Relaxed surfaces of MgAu2Li3 (P-3m1)

Miller indices refer to the conventional cell with roughly a = 4.5 Å, c = 5.5 Å. A slab's termination, or an adsorbate's site, needn't be the most stable one. Unless it was free, the lattice is the bulk crystal's, which may come from another functional.

A (0001) slab (12 Au, 18 Li and 6 Mg atoms), relaxed in r2SCAN:
36
Lattice="4.4207 0 0 0 7.6569 0 0 0 31.4349" pbc="T T F"
Li 0 0.091 7.028
Li 0 2.795 8.042
Li 2.21 6.068 8.289
Au 2.21 1.092 8.366
Au 0 5.109 9.412
Mg 0 0.179 9.867
Mg 2.21 3.509 9.86
Au 2.21 6.277 11.064
Au 0 2.582 11.22
Li 2.21 1.154 11.735
Li 0 5.157 12.07
Li 0 0.123 12.823
Li 2.21 3.673 12.782
Li 2.21 6.319 13.835
Li 0 2.599 13.962
Au 2.21 1.244 14.494
Au 0 5.133 14.753
Mg 0 0.08 15.721
Mg 2.21 3.749 15.714
Au 2.21 6.352 16.682
Au 0 2.584 16.941
Li 2.21 1.23 17.473
Li 0 5.166 17.6
Li 2.21 3.705 18.612
Li 0 0.155 18.653
Li 2.21 6.328 19.364
Li 0 2.674 19.7
Au 2.21 1.246 20.215
Au 0 5.208 20.371
Mg 0 0.319 21.575
Mg 2.21 3.649 21.568
Au 2.21 6.376 22.023
Au 0 2.737 23.069
Li 0 5.417 23.146
Li 2.21 1.033 23.393
Li 2.21 3.738 24.407

A (0001) slab (6 Au, 9 Li and 3 Mg atoms), relaxed in r2SCAN with the first 8 atoms held:
18
Lattice="4.4207 0 0 -2.2103 3.8284 0 0 0 30.4258" pbc="T T F"
Li 2.21 1.276 11.856
Li 0 0 12.865
Li 0 2.552 13.874
Au 2.21 1.276 14.616
Mg 0 0 15.717
Au 0 2.552 16.819
Li 2.21 1.276 17.561
Li 0 0 18.57
Li 0 0 7.108
Li 0 2.552 8.41
Au 2.21 1.276 8.607
Mg 0 0 9.979
Au 0 2.552 11.182
Li 0 2.552 19.499
Au 2.21 1.276 20.344
Mg 0 0 21.483
Au 0 2.552 22.209
Li 2.21 1.276 23.234

A (01-11) slab (20 Au, 30 Li and 10 Mg atoms), relaxed in r2SCAN:
60
Lattice="7.2173 0 0 2.7077 8.4165 0 0 0 30.2149" pbc="T T F"
Li 5.105 7.621 7.477
Li 5.604 4.733 7.621
Li 4.381 1.253 7.799
Au 7.464 6.812 8.451
Au 6.571 2.515 8.593
Mg 1.539 4.291 8.616
Mg 9.799 8.238 8.725
Au 2.052 1.558 9.137
Au 3.731 5.827 9.139
Li 4.11 3.252 9.764
Li 5.47 7.594 9.984
Li 6.35 4.893 10.23
Li 5.051 0.702 10.459
Li 8.478 6.499 10.875
Li 7.118 2.387 11.054
Au 1.896 4.033 11.431
Au 3.129 8.261 11.49
Mg 2.681 1.43 11.884
Mg 4.094 5.67 11.89
Au 4.878 3.06 12.353
Au 6.329 7.261 12.402
Li 6.895 4.723 13.003
Li 5.508 0.574 13.088
Li 9.043 6.407 13.533
Li 7.743 2.125 13.66
Li 2.593 3.838 13.995
Li 3.981 7.978 13.951
Au 3.151 1.302 14.644
Au 4.564 5.502 14.651
Mg 5.398 2.897 15.082
Mg 6.787 7.115 15.133
Au 6.326 0.293 15.571
Au 7.621 4.509 15.564
Li 2.374 6.173 16.22
Li 0.987 2.034 16.264
Li 4.442 7.886 16.555
Li 3.142 3.605 16.681
Li 3.969 1.02 17.127
Li 5.29 5.289 17.212
Au 5.855 2.751 17.813
Au 7.307 6.952 17.861
Mg 6.796 0.165 18.331
Mg 8.091 4.341 18.325
Au 1.838 1.751 18.725
Au 3.071 5.978 18.783
Li 5.066 7.624 19.161
Li 3.707 3.513 19.34
Li 4.426 0.893 19.756
Li 5.835 5.118 19.985
Li 6.715 2.417 20.231
Li 8.075 6.759 20.451
Au 0.207 0.037 21.078
Au 8.454 4.184 21.076
Mg 2.386 1.773 21.49
Mg 3.428 5.721 21.599
Au 5.614 7.497 21.622
Au 4.721 3.2 21.764
Li 5.097 0.342 22.416
Li 6.58 5.279 22.594
Li 7.08 2.39 22.737

A (01-12) slab (10 Au, 15 Li and 5 Mg atoms), relaxed in r2SCAN:
30
Lattice="4.4207 0 0 0 9.5485 0 0 0 23.7111" pbc="T T F"
Li 0 6.567 7.146
Mg 0 9.512 7.06
Li 0 2.917 7.34
Li 2.21 4.951 7.405
Au 2.21 1.428 7.557
Au 2.21 7.927 7.551
Au 0 4.844 9.175
Li 0 7.896 9.55
Mg 2.21 3.15 9.601
Au 0 1.339 9.675
Li 2.21 6.228 9.683
Li 2.21 9.435 9.7
Li 0 3.024 11.715
Au 2.21 7.799 11.747
Li 2.21 1.366 11.856
Mg 0 6.14 11.856
Au 2.21 4.481 11.964
Li 0 9.256 11.997
Au 0 1.393 14.036
Li 2.21 2.845 14.011
Li 2.21 6.052 14.028
Mg 2.21 9.129 14.11
Li 0 4.384 14.161
Au 0 7.436 14.536
Au 2.21 1.304 16.154
Au 2.21 4.352 16.16
Li 2.21 7.328 16.306
Li 0 9.363 16.371
Li 0 5.713 16.566
Mg 0 2.768 16.651
